Relaxed structures: amorphous Ge24Sb12Se64

A learned potential made each cell by melting and quenching, and set its density. DFT then relaxed only the atoms.

A cell of the glass (Ge19Sb10Se51), relaxed in r2SCAN-D3:
80
Lattice="13.5841 0 0 0 13.5841 0 0 0 13.5841" pbc="T T T"
Se 1.234 3.505 0.143
Se 5.413 2.863 0.345
Se 9.822 2.036 0.478
Se 7.469 9.726 0.855
Ge 12.374 6.535 1.03
Se 12.212 10.993 1.275
Sb 5.495 11.508 1.316
Se 7.09 13.581 1.561
Se 10.38 7.595 1.849
Sb 9.816 13.538 1.92
Se 3.254 0.456 2.096
Ge 4.481 2.46 2.494
Ge 1.344 4.05 2.466
Ge 11.144 9.586 2.857
Se 3.534 4.619 3.031
Se 0.038 5.992 2.964
Se 9.022 10.375 3.848
Se 1.422 11.442 3.776
Se 9.468 1.523 3.947
Se 0.733 2.26 3.948
Sb 7.184 0.211 4.252
Se 5.64 2.309 4.525
Se 12.556 8.965 4.626
Se 5.096 11.607 4.558
Sb 3.091 13.28 4.62
Sb 4.992 8.601 5.083
Se 11.636 12.791 5.057
Ge 13.304 11.125 5.344
Se 5.634 5.952 5.508
Se 9.62 6.333 5.82
Ge 9.863 11.409 5.823
Se 11.771 3.78 6.03
Ge 0.402 3.142 6.204
Se 2.868 8.853 6.528
Ge 7.536 6.65 6.616
Se 2.04 4.872 6.837
Se 6.936 9.137 6.818
Se 7.973 12.42 6.893
Se 8.432 2.537 7.353
Se 0.963 1.257 7.473
Se 12.692 7.326 7.469
Se 10.381 9.87 7.575
Se 0.407 11.113 7.631
Ge 11.02 5.391 7.81
Se 4.672 1.858 7.887
Ge 8.95 0.458 8.325
Ge 0.778 6.137 8.448
Se 11.312 0.122 8.637
Ge 11.843 11.353 8.681
Ge 3.531 8.834 8.786
Se 6.954 6.156 8.991
Ge 6.024 8.436 8.997
Sb 2.648 2.828 9.139
Sb 6.665 2.755 9.346
Se 3.561 11.124 9.436
Se 2.205 7.33 9.986
Se 13.396 4.685 10.129
Se 7.524 0.404 10.197
Se 10.438 7.538 10.442
Se 7.356 9.755 10.439
Se 9.32 3.832 10.843
Se 12.61 10.472 10.771
Ge 8.694 5.988 10.888
Se 4.138 4.468 11.018
Sb 0.788 13.001 11.213
Se 2.939 1.121 11.319
Ge 12.17 6.222 11.504
Ge 3.806 10.908 11.805
Sb 10.623 0.93 11.852
Se 9.373 12.236 12.317
Se 5.493 12.382 12.426
Se 4.243 8.654 12.466
Ge 6.619 8.72 12.487
Ge 3.395 3.104 12.719
Se 7.254 6.449 12.703
Se 13.452 7.75 12.843
Sb 10.819 10.152 12.771
Se 12.9 0.452 13.018
Se 1.795 11.36 12.961
Se 11.327 4.877 13.261

A cell of the glass (Ge19Sb10Se51), relaxed in r2SCAN-D3:
80
Lattice="13.5841 0 0 0 13.5841 0 0 0 13.5841" pbc="T T T"
Se 2.265 8.149 0.53
Se 9.538 2.245 0.806
Ge 8.207 7.031 0.844
Sb 6.353 13.577 1.047
Se 8.024 9.364 1.084
Se 4.865 11.398 1.299
Se 2.738 1.015 1.409
Se 2.84 4.712 1.738
Ge 5.068 5.541 1.9
Sb 11.776 1.419 1.951
Se 0.954 11.227 2.242
Ge 3.007 12.456 2.37
Se 6.194 3.68 2.86
Se 8.93 6.421 3.011
Se 10.932 12.833 3.111
Se 5.087 7.462 3.238
Sb 9.261 9.008 3.357
Se 7.064 12.912 3.43
Sb 3.01 2.215 3.686
Sb 2.587 7.261 3.878
Ge 9.111 0.239 4.165
Se 9.29 2.605 4.401
Se 12.859 8.502 4.364
Ge 0.847 10.324 4.447
Se 0.618 1.742 4.545
Se 3.546 12.695 4.703
Se 7.289 9.704 4.9
Ge 5.685 4.042 5.136
Se 2.929 9.465 5.171
Se 3.397 4.699 5.585
Ge 1.533 13.51 5.754
Se 7.263 5.63 5.922
Se 13.464 11.795 6.019
Se 5.808 1.952 6.182
Ge 8.164 1.953 6.408
Se 8.893 13.296 6.498
Se 10.973 6.391 6.809
Sb 12.494 8.499 6.967
Se 10.511 10.291 6.975
Se 5.157 8.014 7.222
Sb 8.065 8.986 7.255
Se 12.12 1.155 7.628
Ge 3.993 5.935 7.592
Se 0.591 4.386 7.654
Se 2.43 0.742 7.815
Ge 0.608 2.209 8.234
Ge 7.317 4.895 8.178
Se 8.816 3.092 8.339
Se 6.73 11.003 8.262
Se 2.051 6.957 8.496
Se 2.425 10.878 8.506
Ge 3.507 8.811 8.749
Se 5.171 4.537 9.114
Ge 10.605 6.079 9.176
Sb 10.048 11.503 9.376
Se 8.262 6.509 9.623
Ge 12.118 0.582 9.921
Se 12.233 7.634 10.134
Se 12.504 11.81 10.152
Se 11.112 4.138 10.324
Se 9.87 0.914 10.681
Se 0.417 1.899 10.711
Sb 0.144 4.827 10.736
Ge 6.437 10.834 10.737
Ge 3.293 11.324 10.689
Se 4.976 12.899 10.757
Se 4.324 9.101 10.996
Se 9.231 9.625 11.012
Se 2.954 5.018 11.504
Ge 10.92 8.32 12.052
Sb 0.873 9.18 12.216
Se 1.691 11.652 12.374
Se 9.855 6.354 12.842
Ge 9.961 0.393 12.999
Se 8.236 12.368 13.201
Se 13.279 5.284 13.32
Ge 1.98 5.859 13.398
Se 6.301 5.903 13.487
Se 12.242 13.501 13.46
Se 12.266 9.503 13.573

A cell of the glass (Ge20Sb10Se53), relaxed in r2SCAN-D3:
83
Lattice="13.7487 0 0 0 13.7487 0 0 0 13.7487" pbc="T T T"
Se 8.004 6.71 0.036
Sb 0.89 0.016 0.338
Se 9.088 2.2 0.61
Se 4.918 9.558 0.699
Ge 9.889 0.038 1.227
Se 1.764 4.72 1.167
Se 6.225 13.164 1.319
Ge 0.001 6.381 1.503
Sb 7.147 8.557 1.641
Se 2.887 13.103 1.821
Se 1.113 8.391 2.109
Se 8.222 12.287 2.129
Se 4.582 3.018 2.757
Se 5.552 6.906 2.828
Se 11.048 9.19 2.807
Se 11.526 13.695 2.858
Se 12.539 5.342 3.226
Ge 3.276 1.171 3.31
Ge 13.263 9.225 3.649
Se 1.05 1.982 3.776
Se 0.456 11.37 4.005
Se 8.316 2.12 4.17
Se 8.982 6.176 4.277
Se 2.56 5.802 4.484
Ge 6.896 7.124 4.737
Sb 9.598 13.539 4.83
Se 4.575 0.175 5.028
Ge 0.266 5.876 5.001
Se 7.563 9.42 5.037
Sb 10.126 8.451 5.163
Sb 5.434 2.637 5.323
Se 3.704 9.457 5.291
Se 13.356 8.062 5.792
Ge 1.289 2.564 6.035
Ge 3.59 7.266 6.103
Sb 9.268 3.089 6.405
Se 5.679 6.123 6.49
Ge 5.529 10.643 6.512
Se 11.048 11.248 6.458
Sb 13.511 11.443 6.505
Se 10.915 1.122 6.624
Se 13.383 4.253 6.605
Se 0.914 0.284 6.936
Se 3.274 3.142 7.083
Ge 7.484 13.538 7.254
Se 7.262 2.21 7.839
Se 2.405 7.217 8.162
Se 9.756 8.267 8.382
Se 5.695 9.262 8.562
Se 5.422 13.027 8.618
Se 8.998 12.568 9.017
Ge 3.441 9.146 9.084
Se 2.048 11.177 9.238
Sb 1.457 0.783 9.506
Se 0.057 2.99 9.531
Sb 11.102 9.843 9.951
Se 11.569 5.396 10.151
Ge 9.657 6.827 10.271
Ge 7.067 12.737 10.278
Se 10.078 2.234 10.356
Se 7.782 5.412 10.369
Se 13.48 8.747 10.379
Se 13.138 13.453 10.74
Ge 12.314 1.912 10.996
Se 1.39 5.54 11.427
Ge 13 6.721 11.466
Se 3.402 8.823 11.454
Se 6.845 0.987 11.573
Ge 2.545 11.044 11.588
Sb 6.363 7.055 11.839
Se 7.271 10.876 11.78
Se 9.887 8.537 11.9
Se 4.122 12.731 12.041
Ge 9.089 1.175 12.214
Se 4.736 5.17 12.601
Se 2.4 1.772 12.659
Se 10.414 13.018 12.776
Ge 0.95 3.627 12.925
Se 12.477 2.938 13.194
Se 0.864 11.252 13.214
Ge 2.927 6.6 13.353
Ge 5.707 11.54 13.384
Se 12.083 6.86 13.658

A cell of the glass (Ge20Sb10Se53), relaxed in r2SCAN-D3:
83
Lattice="13.7487 0 0 0 13.7487 0 0 0 13.7487" pbc="T T T"
Se 2.184 8.565 0.022
Se 12.604 6.99 0.101
Se 4.057 1.429 0.553
Se 8.323 9.989 0.69
Sb 1.246 6.246 0.916
Se 5.071 7.323 0.94
Se 13.293 3.402 1.315
Ge 7.124 6.298 1.423
Se 7.536 0.051 1.519
Sb 10.816 4.153 1.49
Se 4.709 11.114 1.841
Se 6.938 3.972 1.874
Ge 6.996 11.564 1.958
Se 10.995 12.755 2.103
Se 2.546 0.847 2.34
Ge 9.033 9.285 2.825
Sb 5.039 8.825 3.055
Se 3.243 4.699 3.333
Se 8.36 7.051 3.319
Se 11.286 9.105 3.466
Se 10.278 2.534 3.572
Se 2.519 8.577 3.558
Sb 9.098 13.74 3.672
Ge 11.849 11.393 3.807
Se 13.702 1.084 3.885
Sb 4.152 2.237 3.883
Se 0.439 11.218 4.027
Se 7.884 10.925 4.154
Se 1.159 4.96 4.402
Se 6.093 0.164 5.24
Ge 0.83 2.783 5.282
Se 6.932 4.033 5.686
Se 4.289 10.948 5.709
Sb 9.507 3.782 5.828
Se 12.514 6.465 5.762
Ge 3.085 8.873 5.848
Sb 0.101 13.086 5.785
Se 11.269 12.489 5.867
Se 2.882 2.026 6.145
Ge 6.892 1.826 6.603
Se 4.253 7.035 6.7
Se 12.847 2.809 6.939
Se 8.574 7.038 6.904
Se 9.227 1.488 6.977
Ge 10.94 7.284 7.341
Se 1.359 9.104 7.429
Ge 13.153 5.063 7.596
Se 11.514 9.486 7.697
Ge 4.869 11.256 7.993
Se 6.893 12.305 8.459
Se 5.604 1.922 8.605
Sb 9.084 9.898 8.607
Se 2.987 12.568 8.657
Se 1.406 5.112 8.841
Sb 2.913 7.634 8.896
Se 11.479 5.773 9.123
Ge 8.058 6.365 9.178
Se 5.113 9.405 9.403
Se 13.478 11.928 9.499
Se 8.872 4.142 9.571
Se 5.78 5.871 9.614
Sb 11.277 13.311 9.6
Ge 6.585 3.634 9.899
Se 9.048 8.051 10.489
Se 0.134 8.27 10.512
Se 9.751 11.496 10.617
Se 2.986 1.947 10.665
Ge 6.709 11.121 10.703
Ge 3.516 13.392 10.78
Ge 0.001 5.785 10.949
Ge 13.493 12.314 11.819
Se 11.944 0.334 12.023
Se 5.408 12.771 11.968
Se 6.127 2.888 12.11
Se 2.013 4.951 12.49
Ge 0.033 3.168 12.636
Se 1.935 12.797 12.663
Ge 0.056 8.751 12.793
Ge 2.141 1.703 12.913
Se 8.344 6.175 13.14
Se 12.569 10.698 13.276
Se 9.854 2.631 13.397
Ge 7.829 3.868 13.403

A cell of the glass (Ge20Sb10Se53), relaxed in r2SCAN-D3:
83
Lattice="13.7487 0 0 0 13.7487 0 0 0 13.7487" pbc="T T T"
Ge 5.296 2.612 0.058
Se 12.699 7.304 0.128
Se 11.504 13.199 0.069
Ge 3.225 4.887 0.245
Ge 7.243 9.414 0.197
Se 9.735 5.155 0.601
Sb 13.567 9.695 0.744
Se 7.431 2.456 1.029
Se 3.394 7.08 1.092
Ge 10.111 11.596 1.162
Se 1.185 1.163 1.411
Ge 0.396 3.416 1.561
Sb 10.54 7.56 1.558
Se 3.845 3.221 1.85
Ge 12.653 0.594 1.865
Se 11.875 2.871 1.977
Se 8.5 12.876 2.388
Se 11.499 10.14 2.462
Se 7.442 9.207 2.586
Se 4.649 12.172 2.701
Se 1.069 8.965 2.845
Se 6.873 5.655 3.156
Ge 6.848 11.4 3.251
Se 1.277 4.717 3.419
Sb 6.768 3.047 3.48
Ge 0.244 6.898 3.719
Se 11.628 6.702 3.806
Se 12.538 13.011 3.761
Se 4.344 8.309 4.071
Se 9.238 2.506 4.155
Ge 5.774 6.659 5.017
Ge 4.336 12.146 5.059
Ge 12.069 1.095 5.384
Sb 1.803 1.308 5.402
Sb 9.68 4.777 5.373
Se 6.523 11.392 5.631
Ge 2.816 8.683 5.831
Se 2.346 11.034 5.763
Se 0.886 7.292 5.996
Se 4.141 0.504 6.146
Se 4.429 5.098 6.183
Se 7.386 7.862 6.259
Se 10.127 13.663 6.471
Se 11.803 4.256 6.713
Se 1.762 3.351 6.972
Se 0.135 13.707 6.966
Se 7.887 4.041 7.217
Se 12.326 10.512 7.755
Ge 7.693 6.281 7.969
Se 3.721 8.575 7.999
Ge 4.154 6.274 8.246
Ge 10.884 12.329 8.235
Sb 7.477 13.326 8.463
Se 9.846 6.853 8.728
Sb 13.244 1.708 8.841
Ge 2.795 3.002 9.122
Sb 10.333 4.312 9.065
Se 8.927 11.285 9.079
Se 5.097 2.525 9.202
Se 2.435 5.34 9.596
Se 1.679 11.491 9.559
Se 5.251 12.394 9.55
Se 6.059 6.34 9.651
Se 11.75 13.666 10.056
Se 0.222 8.001 10.163
Sb 13.166 10.437 10.208
Se 1.54 1.513 10.438
Ge 5.518 0.688 10.713
Se 7.868 0.923 10.696
Se 12.166 4.961 10.996
Ge 11.785 7.45 11.231
Se 8.394 4.351 11.355
Sb 4.173 9.527 11.707
Se 2.525 11.561 11.745
Se 4.838 4.414 12.332
Ge 8.956 6.557 12.351
Ge 10.481 3.566 12.524
Se 4.434 0.631 12.808
Se 2.327 8.032 12.984
Se 9.281 10.352 13.054
Se 6.686 7.303 13.164
Se 0.998 4.449 13.257
Se 5.457 10.893 13.471

A cell of the glass (Ge19Sb10Se52), relaxed in r2SCAN-D3:
81
Lattice="13.6431 0 0 0 13.6431 0 0 0 13.6431" pbc="T T T"
Se 12.01 11.753 0.299
Ge 7.249 4.292 0.525
Se 4.876 4.129 0.738
Se 7.578 6.594 0.978
Se 0.937 8.437 1.005
Ge 0.064 13.178 0.987
Sb 4.946 6.685 1.239
Ge 8.983 0.974 1.333
Se 7.07 13.186 1.366
Se 13.144 1.672 1.808
Se 3.693 0.572 1.945
Se 8.845 9.998 1.95
Se 8.609 3.202 2.106
Sb 1.95 2.542 2.199
Sb 12.958 10.155 2.248
Se 1.186 11.932 2.643
Se 11.074 7.166 2.856
Se 5.169 10.047 3
Ge 8.314 12.043 3.038
Se 10.171 13.547 3.093
Se 0.068 4.867 3.685
Se 4.683 6.242 3.77
Ge 9.698 8.88 3.858
Ge 12.748 6.874 4.518
Ge 5.775 8.225 4.456
Se 2.255 2.071 4.75
Se 0.698 8.666 4.689
Se 8.029 7.521 4.911
Se 10.908 10.417 5.086
Ge 5.319 11.087 5.134
Se 7.508 12.012 5.286
Sb 11.079 2.346 5.394
Ge 0.942 3.812 5.648
Se 3.694 12.733 5.679
Se 9.161 4.002 5.973
Se 4.857 9.16 6.427
Se 13.333 12.501 6.373
Se 12.036 6.7 6.719
Se 9.766 0.645 6.841
Sb 12.977 9.171 6.873
Se 12.882 3.032 7.101
Se 2.055 5.31 7.133
Se 6.107 5.927 7.179
Sb 11.157 12.354 7.787
Sb 4.187 4.087 7.91
Ge 4.229 13.192 7.938
Se 1.778 8.697 8.089
Se 8.076 9.463 8.148
Se 6.412 0.3 8.519
Se 2.486 1.085 8.459
Sb 8.421 3.73 8.451
Ge 7.345 7.266 8.688
Sb 0.935 12.532 8.696
Se 9.397 6.096 9.134
Se 4.148 11.332 9.475
Se 10.449 2.556 9.666
Se 12.456 13.426 9.809
Se 0.296 3.144 10.345
Se 4.047 4.97 10.284
Ge 1.131 8.399 10.292
Ge 8.101 9.633 10.526
Ge 5.804 12.692 10.479
Se 12.821 7.004 10.595
Se 6.541 7.765 10.912
Se 0.441 10.437 11.36
Sb 2.546 3.215 11.643
Se 3.017 7.916 11.648
Se 10.049 8.951 11.583
Se 7.618 11.669 11.582
Ge 13.308 4.969 11.679
Ge 8.947 6.685 11.765
Ge 9.928 3.017 11.915
Se 7.612 3.637 11.918
Se 5.087 0.677 12.068
Se 1.319 0.077 12.597
Se 10.178 0.874 12.916
Se 11.229 4.767 12.928
Ge 2.016 9.633 12.948
Se 1.436 4.968 13.244
Se 3.986 10.938 13.4
Ge 3.442 13.24 13.434
